Relaxed structures: Fm-3m HfN(100) on I-42d AgInTe2(001)

4 cells of HfN(100) on 1 of AgInTe2(001), with [01-1] along [100]; the film is strained by +1.8% and +1.8% in the plane and −0.3% along its normal. The learned potential PET-MAD placed the film on the substrate, for up to three pairs of terminations. DFT then relaxed up to 6 Å on each side of the interface, with the rest of the substrate held and the rest of the film rigid, and the same atoms of each slab alone.

The interface (7 Ag, 24 Hf, 7 In, 24 N and 14 Te atoms), relaxed in r2SCAN+rVV10:
76
Lattice="6.4964 0 0 0 6.4964 0 0 0 50.4" pbc="T T F"
Te 4.595 5.431 7.278
Ag 4.149 3.596 9.141
In 5.988 6.089 9.439
Te 1.646 4.731 10.582
Te 4.761 1.645 10.901
Ag 3.062 6.338 12.34
In 0.046 3.262 12.371
Te 1.624 1.596 13.935
Te 4.872 4.9 13.935
Ag 0 0 15.521
In 3.248 3.248 15.521
Te 4.9 1.624 17.108
Te 1.596 4.872 17.108
In 3.248 0 18.694
Ag 0 3.248 18.694
Te 1.624 1.652 20.28
Te 4.872 4.845 20.28
In 0 0 21.867
Ag 3.248 3.248 21.867
Te 4.845 1.624 23.453
Te 1.652 4.872 23.453
In 6.447 3.319 25.032
Ag 3.26 6.487 25.09
Te 1.721 1.798 26.572
Te 4.649 4.646 26.707
Ag 0.072 6.348 27.345
In 3.353 2.852 28.735
Te 1.995 5.428 29.246
N 5.389 0.593 31.788
Hf 3.777 2.223 31.793
N 5.402 3.862 31.807
Hf 0.508 5.463 31.756
Hf 3.721 5.482 31.757
N 2.143 0.678 31.925
Hf 0.548 2.226 31.889
N 2.139 3.768 31.951
N 3.762 5.476 33.934
N 0.506 2.225 33.978
N 3.779 2.228 33.977
N 0.515 5.477 33.953
Hf 2.154 0.595 34.095
Hf 5.378 0.578 34.087
Hf 2.15 3.862 34.096
Hf 5.378 3.877 34.086
N 5.393 0.613 36.347
Hf 0.512 2.228 36.268
Hf 3.775 2.229 36.271
N 5.392 3.846 36.347
Hf 0.513 5.478 36.267
Hf 3.767 5.479 36.257
N 2.14 0.606 36.354
N 2.142 3.853 36.355
Hf 2.143 0.605 38.538
Hf 5.391 0.605 38.538
N 0.518 2.229 38.538
N 3.767 2.229 38.538
Hf 2.143 3.853 38.538
Hf 5.391 3.853 38.538
N 0.518 5.478 38.538
N 3.767 5.478 38.538
N 2.147 0.605 40.805
N 5.395 0.605 40.805
Hf 0.521 2.229 40.778
Hf 3.769 2.229 40.778
N 2.147 3.853 40.805
N 5.395 3.853 40.805
Hf 0.521 5.477 40.778
Hf 3.769 5.477 40.778
Hf 2.147 0.605 42.925
Hf 5.396 0.605 42.925
Hf 2.147 3.853 42.925
Hf 5.396 3.853 42.925
N 0.525 2.229 43.11
N 3.774 2.229 43.11
N 0.525 5.477 43.11
N 3.774 5.477 43.11

The strained slab of Fm-3m HfN(100) alone (24 Hf and 24 N atoms), relaxed in r2SCAN+rVV10:
48
Lattice="6.4964 0 0 0 6.4964 0 0 0 25.6" pbc="T T F"
N 2.135 0.618 7.142
N 5.383 0.618 7.142
N 2.135 3.866 7.142
N 5.383 3.866 7.142
Hf 0.511 2.242 7.316
Hf 3.759 2.242 7.316
Hf 0.511 5.491 7.316
Hf 3.759 5.491 7.316
N 0.511 2.243 9.405
N 3.759 2.243 9.405
N 0.511 5.491 9.405
N 3.759 5.491 9.405
Hf 2.135 0.619 9.482
Hf 5.383 0.619 9.482
Hf 2.135 3.867 9.482
Hf 5.383 3.867 9.482
Hf 0.512 2.243 11.642
Hf 3.76 2.243 11.642
Hf 0.512 5.491 11.642
Hf 3.76 5.491 11.642
N 2.136 0.619 11.731
N 5.384 0.619 11.731
N 2.136 3.867 11.731
N 5.384 3.867 11.731
Hf 2.136 0.619 13.918
Hf 5.384 0.619 13.918
N 0.512 2.243 13.918
N 3.76 2.243 13.918
Hf 2.136 3.867 13.918
Hf 5.384 3.867 13.918
N 0.512 5.492 13.918
N 3.76 5.492 13.918
N 2.14 0.619 16.184
N 5.388 0.619 16.184
Hf 0.514 2.243 16.158
Hf 3.762 2.243 16.158
N 2.14 3.867 16.184
N 5.388 3.867 16.184
Hf 0.514 5.491 16.158
Hf 3.762 5.491 16.158
Hf 2.141 0.619 18.304
Hf 5.389 0.619 18.304
Hf 2.141 3.867 18.304
Hf 5.389 3.867 18.304
N 0.519 2.243 18.489
N 3.767 2.243 18.489
N 0.519 5.491 18.489
N 3.767 5.491 18.489
